Relaxed point defects in As2Te2Se (R-3m)

Each is one defect in a periodic cell, named by the atoms that it adds and removes. Nearby atoms may have rearranged, and its site needn't be the most stable one. Unless it was free, the lattice is the bulk crystal's, which may come from another functional.

One Se vacancy (As24Se11Te24), relaxed in HSE06+D3(BJ):
59
Lattice="5.8314 -10.1004 0 -3.8876 17.9562 9.4197 -11.6629 -6.7336 0" pbc="T T T"
Se -3.898 -13.468 0.021
Se -1.942 -10.103 0
Se 3.899 -6.753 0
Se -7.781 -6.742 0.021
Se -3.889 -6.731 0
Se 0.011 -6.727 0.009
Se -5.831 -3.367 0
Se 1.932 -3.347 0
As -7.768 -11.219 1.596
As -3.88 -11.241 1.599
As -9.765 -7.816 1.597
As -5.844 -7.84 1.599
As 1.937 -7.849 1.619
As -11.651 -4.549 1.597
As -7.778 -4.491 1.626
As -3.872 -4.494 1.588
As 0.002 -4.499 1.619
As -5.828 -1.107 1.588
As -1.876 -1.083 1.627
As -1.959 -7.864 1.667
Te -7.801 -8.963 3.176
Te -5.804 -5.598 3.194
Te -1.945 -5.606 3.219
Te -11.662 -2.274 3.176
Te -7.75 -2.228 3.194
Te -3.84 -2.217 3.169
Te 0.012 -2.235 3.217
Te -9.738 1.111 3.221
Te -5.827 1.118 3.219
Te -1.929 1.128 3.217
Te -3.896 4.484 3.227
Te -9.699 -5.6 3.262
Te -5.823 -3.362 6.192
Te -7.79 -0.005 6.203
Te -3.892 0.004 6.201
Te 0.019 0.011 6.199
Te -9.731 3.357 6.203
Te -1.969 3.35 6.226
Te 1.943 3.396 6.244
Te -7.774 6.728 6.201
Te -3.915 6.72 6.226
Te -0.02 6.722 6.157
Te -1.918 10.085 6.244
Te -5.879 3.339 6.251
As -7.843 2.205 7.792
As -3.891 2.229 7.831
As -9.722 5.621 7.8
As -5.847 5.616 7.831
As -1.941 5.613 7.793
As 1.932 5.671 7.823
As 0.046 8.938 7.823
As -11.656 8.971 7.8
As -7.76 8.987 7.753
As -3.875 8.963 7.821
As -1.951 12.341 7.824
As -5.839 12.363 7.821
Se -9.73 7.849 9.411
Se -1.938 7.865 9.399
Se -5.821 14.59 9.399
